Relaxed surfaces of W6Ta14AsS39 (Pm)

Miller indices refer to the conventional cell with roughly a = 11.4 Å, b = 16.4 Å, c = 6.4 Å, beta = 107.3°. A slab's termination, or an adsorbate's site, needn't be the most stable one. Unless it was free, the lattice is the bulk crystal's, which may come from another functional.

A (10-1) slab (2 As, 78 S, 28 Ta and 12 W atoms, net moment 1.7 μB), relaxed in r2SCAN with the first 45 atoms held:
120
Lattice="11.2831 0 0 0 16.4436 0 0 0 26.7737" pbc="T T F"
W 1.759 0 11.345
W 1.748 3.235 11.335
Ta 1.746 6.495 11.325
Ta 1.746 9.948 11.325
W 1.748 13.209 11.335
S 4.144 3.217 11.621
S 4.184 6.563 11.611
S 4.184 9.881 11.611
S 4.144 13.227 11.621
As 4.253 0 11.796
S 8.94 0 12.141
S 8.958 3.271 12.092
S 9.001 6.552 12.082
S 9.001 9.892 12.082
S 8.958 13.172 12.092
Ta 10.59 1.637 12.904
Ta 10.661 4.865 12.856
Ta 10.639 8.222 12.867
Ta 10.661 11.579 12.856
Ta 10.59 14.806 12.904
S 1.767 1.616 13.138
S 1.794 8.222 13.123
S 1.767 14.828 13.138
S 1.804 4.865 13.151
S 1.804 11.578 13.151
S 6.6 8.222 13.623
S 6.544 1.589 13.683
S 6.579 4.889 13.655
S 6.579 11.555 13.655
S 6.544 14.854 13.683
Ta 8.214 3.211 14.432
Ta 8.233 6.552 14.417
Ta 8.233 9.891 14.417
Ta 8.214 13.233 14.432
W 8.165 0 14.47
S 10.606 0 14.728
S 10.655 3.273 14.728
S 10.681 6.553 14.687
S 10.681 9.89 14.687
S 10.655 13.171 14.728
S 4.199 0 15.227
S 4.184 3.204 15.207
S 4.205 6.562 15.158
S 4.205 9.881 15.158
S 4.184 13.24 15.207
S 8.469 7.177 6.944
S 8.469 9.266 6.944
S 8.094 0 7.156
S 7.98 4.353 7.196
S 7.98 12.091 7.196
S 5.05 8.222 7.327
S 4.763 1.608 7.43
S 4.757 4.927 7.426
S 4.757 11.517 7.426
S 4.763 14.835 7.43
Ta 6.574 6.442 8.14
Ta 6.574 10.001 8.14
W 6.305 0 8.312
Ta 6.318 3.289 8.285
Ta 6.318 13.155 8.285
S 2.44 0 9.048
S 2.407 3.209 9.019
S 2.506 6.612 8.977
S 2.506 9.832 8.977
S 2.407 13.234 9.019
W 4.04 1.607 9.83
Ta 4.017 4.86 9.823
Ta 4.195 8.222 9.762
Ta 4.017 11.583 9.823
W 4.04 14.836 9.83
S 6.736 8.222 9.87
S 6.509 1.617 10.06
S 6.501 4.918 10.067
S 6.501 11.525 10.067
S 6.509 14.826 10.06
S 0.108 4.86 10.526
S 0.124 8.222 10.537
S 0.108 11.584 10.526
S 0.112 1.611 10.571
S 0.112 14.832 10.571
W 5.824 1.578 15.993
Ta 5.783 4.875 16.003
Ta 5.782 8.222 16.008
Ta 5.783 11.569 16.003
W 5.824 14.865 15.993
S 8.255 4.896 16.249
S 8.262 8.222 16.244
S 8.255 11.547 16.249
S 8.236 1.599 16.276
S 8.236 14.845 16.276
S 1.798 4.88 16.642
S 1.798 11.563 16.642
S 1.856 1.587 16.714
S 1.747 8.222 16.733
S 1.856 14.856 16.714
W 3.536 0 17.539
W 3.482 3.249 17.515
Ta 3.469 6.554 17.506
Ta 3.469 9.89 17.506
W 3.482 13.194 17.515
S 5.886 3.224 17.792
S 5.896 6.55 17.812
S 5.896 9.893 17.812
S 5.886 13.219 17.792
As 6.042 0 17.979
Ta 1.194 4.699 18.857
Ta 1.194 11.744 18.857
Ta 1.387 1.496 19.015
Ta 1.217 8.222 18.993
Ta 1.387 14.948 19.015
S 10.909 3.061 19.311
S 10.909 13.383 19.311
S 3.678 1.664 19.387
S 3.475 4.859 19.383
S 3.489 8.222 19.432
S 3.475 11.585 19.383
S 3.678 14.78 19.387
S 11.279 6.456 19.848
S 11.279 9.988 19.848
S 0.677 0 20.687

A (10-1) slab (2 As, 78 S, 28 Ta and 12 W atoms, net moment 1.8 μB), relaxed in r2SCAN with the first 60 atoms held:
120
Lattice="11.2831 0 0 0 16.4436 0 0 0 26.7737" pbc="T T F"
S 0.677 0 4.836
S 11.279 6.456 5.676
S 11.279 9.988 5.676
S 3.678 1.664 6.137
S 3.475 4.859 6.141
S 3.489 8.222 6.092
S 3.475 11.585 6.141
S 3.678 14.78 6.137
S 10.909 3.061 6.212
S 10.909 13.383 6.212
Ta 1.387 1.496 6.509
Ta 1.217 8.222 6.531
Ta 1.387 14.948 6.509
Ta 1.194 4.699 6.667
Ta 1.194 11.744 6.667
As 6.042 0 7.545
S 5.886 3.224 7.731
S 5.896 6.55 7.712
S 5.896 9.893 7.712
S 5.886 13.219 7.731
W 3.536 0 7.984
W 3.482 3.249 8.008
Ta 3.469 6.554 8.018
Ta 3.469 9.89 8.018
W 3.482 13.194 8.008
S 1.856 1.587 8.81
S 1.747 8.222 8.79
S 1.856 14.856 8.81
S 1.798 4.88 8.882
S 1.798 11.563 8.882
S 8.236 1.599 9.247
S 8.236 14.845 9.247
S 8.255 4.896 9.275
S 8.262 8.222 9.279
S 8.255 11.547 9.275
W 5.824 1.578 9.53
Ta 5.783 4.875 9.521
Ta 5.782 8.222 9.515
Ta 5.783 11.569 9.521
W 5.824 14.865 9.53
S 4.199 0 10.297
S 4.184 3.204 10.317
S 4.184 13.24 10.317
S 4.205 6.562 10.366
S 4.205 9.881 10.366
S 10.606 0 10.795
S 10.655 3.273 10.796
S 10.681 6.553 10.837
S 10.681 9.89 10.837
S 10.655 13.171 10.796
W 8.165 0 11.054
Ta 8.214 3.211 11.092
Ta 8.233 6.552 11.107
Ta 8.233 9.891 11.107
Ta 8.214 13.233 11.092
S 6.544 1.589 11.841
S 6.544 14.854 11.841
S 6.579 4.889 11.869
S 6.6 8.222 11.901
S 6.579 11.555 11.869
S 1.763 1.62 12.479
S 1.799 4.883 12.47
S 1.796 8.222 12.513
S 1.799 11.561 12.47
S 1.763 14.823 12.479
Ta 10.587 1.648 12.635
Ta 10.587 14.795 12.635
Ta 10.648 4.873 12.68
Ta 10.631 8.222 12.672
Ta 10.648 11.57 12.68
S 8.932 0 13.379
S 8.945 3.272 13.437
S 8.99 6.556 13.45
S 8.99 9.888 13.45
S 8.945 13.171 13.437
As 4.226 0 13.87
S 4.094 3.237 14.028
S 4.094 13.206 14.028
S 4.174 6.613 14.124
S 4.174 9.831 14.124
W 1.731 0 14.287
W 1.699 3.254 14.28
Ta 1.716 6.49 14.317
Ta 1.716 9.954 14.317
W 1.699 13.19 14.28
S 0.056 1.612 14.996
S 0.039 4.868 15.042
S 0.071 8.222 15.038
S 0.039 11.575 15.042
S 0.056 14.831 14.996
S 6.445 1.622 15.607
S 6.448 4.923 15.627
S 6.448 11.52 15.627
S 6.445 14.822 15.607
W 3.969 1.618 15.816
Ta 3.955 4.859 15.848
Ta 3.955 11.585 15.848
W 3.969 14.826 15.816
S 6.687 8.222 15.858
Ta 4.139 8.222 15.983
S 2.367 0 16.587
S 2.319 3.212 16.609
S 2.319 13.231 16.609
S 2.42 6.606 16.688
S 2.42 9.837 16.688
W 6.222 0 17.35
Ta 6.242 3.286 17.393
Ta 6.242 13.157 17.393
Ta 6.502 6.435 17.573
Ta 6.502 10.009 17.573
S 4.671 1.606 18.22
S 4.67 4.914 18.249
S 4.67 11.529 18.249
S 4.671 14.838 18.22
S 4.984 8.222 18.402
S 7.995 0 18.528
S 7.885 4.349 18.516
S 7.885 12.095 18.516
S 8.386 7.178 18.785
S 8.386 9.265 18.785

A (10-1) slab with H added as an adsorbate (2 As, 1 H, 78 S, 28 Ta and 12 W atoms, net moment 3 μB), relaxed in r2SCAN with the first 60 atoms held:
121
Lattice="11.2831 0 0 0 16.4436 0 0 0 26.7737" pbc="T T F"
S 8.469 7.177 5.694
S 8.469 9.266 5.694
S 8.094 0 5.906
S 7.98 4.353 5.946
S 7.98 12.091 5.946
S 5.05 8.222 6.077
S 4.763 1.608 6.18
S 4.757 4.927 6.176
S 4.757 11.517 6.176
S 4.763 14.835 6.18
Ta 6.574 6.442 6.89
Ta 6.574 10.001 6.89
Ta 6.318 3.289 7.035
Ta 6.318 13.155 7.035
W 6.305 0 7.062
S 2.506 6.612 7.727
S 2.506 9.832 7.727
S 2.44 0 7.798
S 2.407 3.209 7.769
S 2.407 13.234 7.769
Ta 4.195 8.222 8.512
W 4.04 1.607 8.58
Ta 4.017 4.86 8.573
S 6.736 8.222 8.62
Ta 4.017 11.583 8.573
W 4.04 14.836 8.58
S 6.509 1.617 8.81
S 6.501 4.918 8.817
S 6.501 11.525 8.817
S 6.509 14.826 8.81
S 0.112 1.611 9.321
S 0.108 4.86 9.276
S 0.124 8.222 9.287
S 0.108 11.584 9.276
S 0.112 14.832 9.321
W 1.759 0 10.095
W 1.748 3.235 10.085
Ta 1.746 6.495 10.075
Ta 1.746 9.948 10.075
W 1.748 13.209 10.085
S 4.144 3.217 10.371
S 4.184 6.563 10.361
S 4.184 9.881 10.361
S 4.144 13.227 10.371
As 4.253 0 10.546
S 8.958 3.271 10.842
S 9.001 6.552 10.832
S 9.001 9.892 10.832
S 8.958 13.172 10.842
S 8.94 0 10.891
Ta 10.661 4.865 11.606
Ta 10.639 8.222 11.617
Ta 10.661 11.579 11.606
Ta 10.59 1.637 11.654
Ta 10.59 14.806 11.654
S 1.767 1.616 11.888
S 1.804 4.865 11.901
S 1.794 8.222 11.873
S 1.804 11.578 11.901
S 1.767 14.828 11.888
S 6.565 1.596 12.499
S 6.577 4.899 12.489
S 6.571 8.222 12.492
S 6.577 11.544 12.489
S 6.565 14.848 12.499
W 8.204 0 13.245
Ta 8.237 3.22 13.212
Ta 8.245 6.561 13.2
Ta 8.245 9.882 13.2
Ta 8.237 13.224 13.212
S 10.695 6.555 13.44
S 10.695 9.888 13.44
S 10.635 0 13.478
S 10.677 3.273 13.477
S 10.677 13.17 13.477
S 4.266 0 14.103
S 4.235 3.199 14.092
S 4.207 6.552 14.062
S 4.207 9.892 14.062
S 4.235 13.244 14.092
W 5.896 1.578 14.832
W 5.896 14.865 14.832
Ta 5.825 4.886 14.858
Ta 5.808 8.222 14.875
Ta 5.825 11.558 14.858
S 8.302 4.905 15.036
S 8.296 8.222 15.042
S 8.302 11.538 15.036
S 8.309 1.603 15.054
S 8.309 14.84 15.054
S 1.942 1.588 15.611
S 1.834 4.854 15.551
S 1.79 8.222 15.609
S 1.834 11.59 15.551
S 1.942 14.855 15.611
W 3.634 0 16.419
W 3.547 3.242 16.404
Ta 3.506 6.546 16.406
Ta 3.506 9.898 16.406
W 3.547 13.201 16.404
S 5.963 3.225 16.637
S 5.963 13.219 16.637
S 5.947 6.55 16.674
S 5.947 9.893 16.674
As 6.156 0 16.809
H 0.576 0 17.113
Ta 1.268 4.737 17.782
Ta 1.268 11.707 17.782
Ta 1.451 1.442 17.941
Ta 1.268 8.222 17.863
Ta 1.451 15.002 17.941
S 3.773 1.645 18.234
S 3.773 14.798 18.234
S 3.547 4.856 18.283
S 3.542 8.222 18.316
S 3.547 11.588 18.283
S 11.09 3.064 18.441
S 11.09 13.38 18.441
S 11.279 6.473 18.692
S 11.279 9.971 18.692
S 1.142 0 19.786

A (10-1) slab (2 As, 78 S, 28 Ta and 12 W atoms, net moment 1.5 μB), relaxed in r2SCAN with the first 60 atoms held:
120
Lattice="11.2831 0 0 0 16.4436 0 0 0 26.7737" pbc="T T F"
S 8.469 7.177 5.694
S 8.469 9.266 5.694
S 8.094 0 5.906
S 7.98 4.353 5.946
S 7.98 12.091 5.946
S 5.05 8.222 6.077
S 4.763 1.608 6.18
S 4.757 4.927 6.176
S 4.757 11.517 6.176
S 4.763 14.835 6.18
Ta 6.574 6.442 6.89
Ta 6.574 10.001 6.89
Ta 6.318 3.289 7.035
Ta 6.318 13.155 7.035
W 6.305 0 7.062
S 2.506 6.612 7.727
S 2.506 9.832 7.727
S 2.44 0 7.798
S 2.407 3.209 7.769
S 2.407 13.234 7.769
Ta 4.195 8.222 8.512
W 4.04 1.607 8.58
Ta 4.017 4.86 8.573
S 6.736 8.222 8.62
Ta 4.017 11.583 8.573
W 4.04 14.836 8.58
S 6.509 1.617 8.81
S 6.501 4.918 8.817
S 6.501 11.525 8.817
S 6.509 14.826 8.81
S 0.112 1.611 9.321
S 0.108 4.86 9.276
S 0.124 8.222 9.287
S 0.108 11.584 9.276
S 0.112 14.832 9.321
W 1.759 0 10.095
W 1.748 3.235 10.085
Ta 1.746 6.495 10.075
Ta 1.746 9.948 10.075
W 1.748 13.209 10.085
S 4.144 3.217 10.371
S 4.184 6.563 10.361
S 4.184 9.881 10.361
S 4.144 13.227 10.371
As 4.253 0 10.546
S 8.958 3.271 10.842
S 9.001 6.552 10.832
S 9.001 9.892 10.832
S 8.958 13.172 10.842
S 8.94 0 10.891
Ta 10.661 4.865 11.606
Ta 10.639 8.222 11.617
Ta 10.661 11.579 11.606
Ta 10.59 1.637 11.654
Ta 10.59 14.806 11.654
S 1.767 1.616 11.888
S 1.804 4.865 11.901
S 1.794 8.222 11.873
S 1.804 11.578 11.901
S 1.767 14.828 11.888
S 6.562 1.594 12.494
S 6.576 4.901 12.484
S 6.571 8.222 12.493
S 6.576 11.542 12.484
S 6.562 14.849 12.494
W 8.198 0 13.242
Ta 8.229 3.221 13.213
Ta 8.244 6.559 13.198
Ta 8.244 9.884 13.198
Ta 8.229 13.223 13.213
S 10.694 6.555 13.44
S 10.694 9.888 13.44
S 10.63 0 13.479
S 10.672 3.273 13.477
S 10.672 13.17 13.477
S 4.259 0 14.087
S 4.228 3.202 14.076
S 4.209 6.552 14.055
S 4.209 9.892 14.055
S 4.228 13.241 14.076
W 5.884 1.584 14.825
W 5.884 14.86 14.825
Ta 5.824 4.877 14.851
Ta 5.802 8.222 14.877
Ta 5.824 11.567 14.851
S 8.299 4.905 15.035
S 8.291 8.222 15.04
S 8.299 11.539 15.035
S 8.296 1.602 15.052
S 8.296 14.842 15.052
S 1.84 4.874 15.529
S 1.84 11.569 15.529
S 1.915 1.583 15.584
S 1.78 8.222 15.636
S 1.915 14.86 15.584
W 3.605 0 16.398
W 3.542 3.245 16.385
Ta 3.513 6.553 16.398
Ta 3.513 9.891 16.398
W 3.542 13.199 16.385
S 5.955 3.222 16.633
S 5.955 13.222 16.633
S 5.949 6.545 16.669
S 5.949 9.899 16.669
As 6.12 0 16.802
Ta 1.258 4.691 17.748
Ta 1.258 11.753 17.748
Ta 1.46 1.492 17.89
Ta 1.273 8.222 17.901
Ta 1.46 14.952 17.89
S 3.756 1.657 18.246
S 10.977 3.049 18.205
S 10.977 13.394 18.205
S 3.756 14.787 18.246
S 3.542 4.848 18.261
S 3.55 8.222 18.32
S 3.542 11.596 18.261
S 0.065 6.446 18.755
S 0.065 9.997 18.755
S 0.775 0 19.577
